Relaxed structures: CaPdBN

In CaPdBN, one N atom in 8 was replaced by C, O or S. All runs used one cell of 32 atoms, in which the atoms and the lattice relaxed.

CaPdBN (P4/nmm), relaxed in r2SCAN (our DFT code):
{"group": "P4/nmm", "origin": 2, "cell": {"a": 3.751, "c": 7.647}, "sites": [["B", "2c", 0.25, 0.25, 0.1684], ["Ca", "2c", 0.25, 0.25, 0.6579], ["N", "2c", 0.25, 0.25, 0.3463], ["Pd", "2a", 0.25, 0.75, 0]]}

CaPdBN (P4/nmm), relaxed in PBEsol (our DFT code):
{"group": "P4/nmm", "origin": 2, "cell": {"a": 3.723, "c": 7.608}, "sites": [["B", "2c", 0.25, 0.25, 0.8334], ["Ca", "2c", 0.25, 0.25, 0.3431], ["N", "2c", 0.25, 0.25, 0.6534], ["Pd", "2a", 0.25, 0.75, 0]]}

CaPdBN (P4/nmm), relaxed in vdW-DF3-opt1 (Quantum ESPRESSO):
{"group": "P4/nmm", "origin": 2, "cell": {"a": 3.738, "c": 7.611}, "sites": [["B", "2c", 0.25, 0.25, 0.8319], ["Ca", "2c", 0.25, 0.25, 0.3423], ["N", "2c", 0.25, 0.25, 0.6523], ["Pd", "2a", 0.25, 0.75, 0]]}

CaPdBN (P4/nmm), relaxed in r2SCAN+D3(BJ)-ATM (our DFT code):
{"group": "P4/nmm", "origin": 2, "cell": {"a": 3.738, "c": 7.63}, "sites": [["B", "2c", 0.25, 0.25, 0.1684], ["Ca", "2c", 0.25, 0.25, 0.6577], ["N", "2c", 0.25, 0.25, 0.3466], ["Pd", "2a", 0.25, 0.75, 0]]}

CaPdBN (P4/nmm), relaxed in HSE06 (our DFT code):
{"group": "P4/nmm", "origin": 2, "cell": {"a": 3.794, "c": 7.533}, "sites": [["B", "2c", 0.25, 0.25, 0.8327], ["Ca", "2c", 0.25, 0.25, 0.3379], ["N", "2c", 0.25, 0.25, 0.6541], ["Pd", "2a", 0.25, 0.75, 0]]}

C substituting for N in CaPdBN (P4/nmm), 1 in 8, relaxed in r2SCAN (our DFT code):
{"group": "I4mm", "cell": {"a": 7.532, "c": 15.278}, "sites": [["B", "2a", 0, 0, 0.333], ["B", "2a", 0, 0, 0.8288], ["B", "4b", 0, 0.5, 0.3323], ["B", "8c", 0.2479, 0.2479, 0.6676], ["C", "2a", 0, 0, 0.9222], ["Ca", "2a", 0, 0, 0.0818], ["Ca", "2a", 0, 0, 0.5779], ["Ca", "4b", 0, 0.5, 0.0785], ["Ca", "8c", 0.2476, 0.2476, 0.9219], ["N", "2a", 0, 0, 0.422], ["N", "4b", 0, 0.5, 0.4213], ["N", "8c", 0.2486, 0.2486, 0.5786], ["Pd", "8d", 0, 0.2496, 0.2506], ["Pd", "8d", 0, 0.2512, 0.7488]]}

C substituting for N in CaPdBN (P4/nmm), 1 in 8, relaxed in PBEsol (our DFT code):
{"group": "I4mm", "cell": {"a": 7.477, "c": 15.195}, "sites": [["B", "2a", 0, 0, 0.3282], ["B", "2a", 0, 0, 0.832], ["B", "4b", 0, 0.5, 0.3315], ["B", "8c", 0.2483, 0.2483, 0.1684], ["C", "2a", 0, 0, 0.4227], ["Ca", "2a", 0, 0, 0.0775], ["Ca", "2a", 0, 0, 0.5817], ["Ca", "4b", 0, 0.5, 0.0782], ["Ca", "8c", 0.2476, 0.2476, 0.4222], ["N", "2a", 0, 0, 0.922], ["N", "4b", 0, 0.5, 0.4216], ["N", "8c", 0.2486, 0.2486, 0.0782], ["Pd", "8d", 0, 0.2497, 0.7505], ["Pd", "8d", 0, 0.251, 0.249]]}

C substituting for N in CaPdBN (P4/nmm), 1 in 8, relaxed in vdW-DF3-opt1 (Quantum ESPRESSO):
{"group": "I4mm", "cell": {"a": 7.505, "c": 15.206}, "sites": [["B", "2a", 0, 0, 0.3289], ["B", "2a", 0, 0, 0.8329], ["B", "4b", 0, 0.5, 0.3323], ["B", "8c", 0.2481, 0.2481, 0.1676], ["C", "2a", 0, 0, 0.4231], ["Ca", "2a", 0, 0, 0.0778], ["Ca", "2a", 0, 0, 0.582], ["Ca", "4b", 0, 0.5, 0.0784], ["Ca", "8c", 0.2476, 0.2476, 0.4219], ["N", "2a", 0, 0, 0.9227], ["N", "4b", 0, 0.5, 0.4221], ["N", "8c", 0.2486, 0.2486, 0.0777], ["Pd", "8d", 0, 0.2497, 0.7506], ["Pd", "8d", 0, 0.251, 0.2489]]}

C substituting for N in CaPdBN (P4/nmm), 1 in 8, relaxed in r2SCAN+D3(BJ)-ATM (our DFT code):
{"group": "I4mm", "cell": {"a": 7.506, "c": 15.242}, "sites": [["B", "2a", 0, 0, 0.333], ["B", "2a", 0, 0, 0.8289], ["B", "4b", 0, 0.5, 0.3323], ["B", "8c", 0.248, 0.248, 0.6676], ["C", "2a", 0, 0, 0.9224], ["Ca", "2a", 0, 0, 0.0818], ["Ca", "2a", 0, 0, 0.5778], ["Ca", "4b", 0, 0.5, 0.0784], ["Ca", "8c", 0.2477, 0.2477, 0.922], ["N", "2a", 0, 0, 0.4221], ["N", "4b", 0, 0.5, 0.4215], ["N", "8c", 0.2486, 0.2486, 0.5784], ["Pd", "8d", 0, 0.2497, 0.2506], ["Pd", "8d", 0, 0.2511, 0.7488]]}

C substituting for N in CaPdBN (P4/nmm), 1 in 8, relaxed in HSE06 (our DFT code):
{"group": "I4mm", "cell": {"a": 7.557, "c": 15.245}, "sites": [["B", "2a", 0, 0, 0.3281], ["B", "2a", 0, 0, 0.8371], ["B", "4b", 0, 0.5, 0.3331], ["B", "8c", 0.2485, 0.2485, 0.1665], ["C", "2a", 0, 0, 0.4211], ["Ca", "2a", 0, 0, 0.0799], ["Ca", "2a", 0, 0, 0.5821], ["Ca", "4b", 0, 0.5, 0.0795], ["Ca", "8c", 0.2466, 0.2466, 0.4207], ["N", "2a", 0, 0, 0.9248], ["N", "4b", 0, 0.5, 0.4213], ["N", "8c", 0.2493, 0.2493, 0.0782], ["Pd", "8d", 0, 0.2482, 0.7513], ["Pd", "8d", 0, 0.2522, 0.248]]}

O substituting for N in CaPdBN (P4/nmm), 1 in 8, relaxed in r2SCAN (our DFT code):
{"group": "I4mm", "cell": {"a": 7.509, "c": 15.193}, "sites": [["B", "2a", 0, 0, 0.3326], ["B", "2a", 0, 0, 0.831], ["B", "4b", 0, 0.5, 0.3346], ["B", "8c", 0.2494, 0.2494, 0.1658], ["Ca", "2a", 0, 0, 0.0796], ["Ca", "2a", 0, 0, 0.5805], ["Ca", "4b", 0, 0.5, 0.0795], ["Ca", "8c", 0.2443, 0.2443, 0.4204], ["N", "2a", 0, 0, 0.423], ["N", "4b", 0, 0.5, 0.4244], ["N", "8c", 0.2486, 0.2486, 0.076], ["O", "2a", 0, 0, 0.9216], ["Pd", "8d", 0, 0.2497, 0.7522], ["Pd", "8d", 0, 0.2503, 0.2493]]}

O substituting for N in CaPdBN (P4/nmm), 1 in 8, relaxed in PBEsol (our DFT code):
{"group": "I4mm", "cell": {"a": 7.454, "c": 15.115}, "sites": [["B", "2a", 0, 0, 0.3317], ["B", "2a", 0, 0, 0.8305], ["B", "4b", 0, 0.5, 0.3338], ["B", "8c", 0.2499, 0.2499, 0.1667], ["Ca", "2a", 0, 0, 0.0792], ["Ca", "2a", 0, 0, 0.58], ["Ca", "4b", 0, 0.5, 0.0791], ["Ca", "8c", 0.2439, 0.2439, 0.4209], ["N", "2a", 0, 0, 0.4232], ["N", "4b", 0, 0.5, 0.4245], ["N", "8c", 0.2485, 0.2485, 0.0758], ["O", "2a", 0, 0, 0.9218], ["Pd", "8d", 0, 0.2498, 0.7519], ["Pd", "8d", 0, 0.2503, 0.2493]]}

O substituting for N in CaPdBN (P4/nmm), 1 in 8, relaxed in vdW-DF3-opt1 (Quantum ESPRESSO):
{"group": "I4mm", "cell": {"a": 7.474, "c": 15.15}, "sites": [["B", "2a", 0, 0, 0.3329], ["B", "2a", 0, 0, 0.8314], ["B", "4b", 0, 0.5, 0.3348], ["B", "8c", 0.2499, 0.2499, 0.1656], ["Ca", "2a", 0, 0, 0.0793], ["Ca", "2a", 0, 0, 0.5802], ["Ca", "4b", 0, 0.5, 0.0794], ["Ca", "8c", 0.2443, 0.2443, 0.4206], ["N", "2a", 0, 0, 0.4239], ["N", "4b", 0, 0.5, 0.4252], ["N", "8c", 0.2484, 0.2484, 0.0752], ["O", "2a", 0, 0, 0.9224], ["Pd", "8d", 0, 0.2498, 0.752], ["Pd", "8d", 0, 0.2502, 0.2493]]}

O substituting for N in CaPdBN (P4/nmm), 1 in 8, relaxed in r2SCAN+D3(BJ)-ATM (our DFT code):
{"group": "I4mm", "cell": {"a": 7.483, "c": 15.159}, "sites": [["B", "2a", 0, 0, 0.3326], ["B", "2a", 0, 0, 0.8312], ["B", "4b", 0, 0.5, 0.3346], ["B", "8c", 0.2495, 0.2495, 0.1658], ["Ca", "2a", 0, 0, 0.0794], ["Ca", "2a", 0, 0, 0.5803], ["Ca", "4b", 0, 0.5, 0.0795], ["Ca", "8c", 0.2444, 0.2444, 0.4205], ["N", "2a", 0, 0, 0.4231], ["N", "4b", 0, 0.5, 0.4245], ["N", "8c", 0.2486, 0.2486, 0.0758], ["O", "2a", 0, 0, 0.9219], ["Pd", "8d", 0, 0.2497, 0.7522], ["Pd", "8d", 0, 0.2503, 0.2493]]}

O substituting for N in CaPdBN (P4/nmm), 1 in 8, relaxed in HSE06 (our DFT code):
{"group": "I4mm", "cell": {"a": 7.563, "c": 15.134}, "sites": [["B", "2a", 0, 0, 0.3286], ["B", "2a", 0, 0, 0.8364], ["B", "4b", 0, 0.5, 0.335], ["B", "8c", 0.2449, 0.2449, 0.665], ["Ca", "2a", 0, 0, 0.0841], ["Ca", "2a", 0, 0, 0.5791], ["Ca", "4b", 0, 0.5, 0.0804], ["Ca", "8c", 0.2445, 0.2445, 0.9192], ["N", "2a", 0, 0, 0.9253], ["N", "4b", 0, 0.5, 0.4243], ["N", "8c", 0.2495, 0.2495, 0.5757], ["O", "2a", 0, 0, 0.4195], ["Pd", "8d", 0, 0.2495, 0.7491], ["Pd", "8d", 0, 0.2504, 0.2529]]}

S substituting for N in CaPdBN (P4/nmm), 1 in 8, relaxed in r2SCAN (our DFT code):
{"group": "I4mm", "cell": {"a": 7.555, "c": 15.483}, "sites": [["B", "2a", 0, 0, 0.302], ["B", "2a", 0, 0, 0.8364], ["B", "4b", 0, 0.5, 0.3359], ["B", "8c", 0.2481, 0.2481, 0.6658], ["Ca", "2a", 0, 0, 0.0825], ["Ca", "2a", 0, 0, 0.5943], ["Ca", "4b", 0, 0.5, 0.0779], ["Ca", "8c", 0.2391, 0.2391, 0.9229], ["N", "2a", 0, 0, 0.9252], ["N", "4b", 0, 0.5, 0.4237], ["N", "8c", 0.2477, 0.2477, 0.0777], ["Pd", "8d", 0, 0.2496, 0.7518], ["Pd", "8d", 0, 0.2555, 0.247], ["S", "2a", 0, 0, 0.4238]]}

S substituting for N in CaPdBN (P4/nmm), 1 in 8, relaxed in PBEsol (our DFT code):
{"group": "I4mm", "cell": {"a": 7.496, "c": 15.389}, "sites": [["B", "2a", 0, 0, 0.3032], ["B", "2a", 0, 0, 0.8354], ["B", "4b", 0, 0.5, 0.3348], ["B", "8c", 0.2483, 0.2483, 0.6666], ["Ca", "2a", 0, 0, 0.0819], ["Ca", "2a", 0, 0, 0.5938], ["Ca", "4b", 0, 0.5, 0.0775], ["Ca", "8c", 0.2388, 0.2388, 0.9232], ["N", "2a", 0, 0, 0.9254], ["N", "4b", 0, 0.5, 0.4236], ["N", "8c", 0.2483, 0.2483, 0.0774], ["Pd", "8d", 0, 0.2493, 0.7518], ["Pd", "8d", 0, 0.2554, 0.247], ["S", "2a", 0, 0, 0.4244]]}

S substituting for N in CaPdBN (P4/nmm), 1 in 8, relaxed in vdW-DF3-opt1 (Quantum ESPRESSO):
{"group": "I4mm", "cell": {"a": 7.525, "c": 15.397}, "sites": [["B", "2a", 0, 0, 0.3361], ["B", "2a", 0, 0, 0.8035], ["B", "4b", 0, 0.5, 0.3356], ["B", "8c", 0.2484, 0.2484, 0.1659], ["Ca", "2a", 0, 0, 0.0944], ["Ca", "2a", 0, 0, 0.5821], ["Ca", "4b", 0, 0.5, 0.0779], ["Ca", "8c", 0.239, 0.239, 0.4228], ["N", "2a", 0, 0, 0.4259], ["N", "4b", 0, 0.5, 0.4243], ["N", "8c", 0.2482, 0.2482, 0.5769], ["Pd", "8d", 0, 0.2494, 0.2518], ["Pd", "8d", 0, 0.2554, 0.747], ["S", "2a", 0, 0, 0.9249]]}

S substituting for N in CaPdBN (P4/nmm), 1 in 8, relaxed in r2SCAN+D3(BJ)-ATM (our DFT code):
{"group": "I4mm", "cell": {"a": 7.528, "c": 15.441}, "sites": [["B", "2a", 0, 0, 0.3024], ["B", "2a", 0, 0, 0.8363], ["B", "4b", 0, 0.5, 0.3359], ["B", "8c", 0.2482, 0.2482, 0.6657], ["Ca", "2a", 0, 0, 0.0824], ["Ca", "2a", 0, 0, 0.5942], ["Ca", "4b", 0, 0.5, 0.0778], ["Ca", "8c", 0.239, 0.239, 0.9229], ["N", "2a", 0, 0, 0.9254], ["N", "4b", 0, 0.5, 0.4238], ["N", "8c", 0.2479, 0.2479, 0.0775], ["Pd", "8d", 0, 0.2495, 0.7518], ["Pd", "8d", 0, 0.2555, 0.247], ["S", "2a", 0, 0, 0.4241]]}
